Relaxed crystal structures

Mn5Pd15B (P4/mmm), relaxed in r2SCAN:
{"group": "P4/mmm", "cell": {"a": 4.033, "c": 19.008}, "sites": [["Mn", "1a", 0, 0, 0], ["Mn", "2g", 0, 0, 0.1958], ["Mn", "2g", 0, 0, 0.3901], ["Pd", "1c", 0.5, 0.5, 0], ["Pd", "2e", 0, 0.5, 0.5], ["Pd", "2h", 0.5, 0.5, 0.1953], ["Pd", "2h", 0.5, 0.5, 0.3924], ["Pd", "4i", 0, 0.5, 0.0975], ["Pd", "4i", 0, 0.5, 0.2939], ["B", "1d", 0.5, 0.5, 0.5]]}
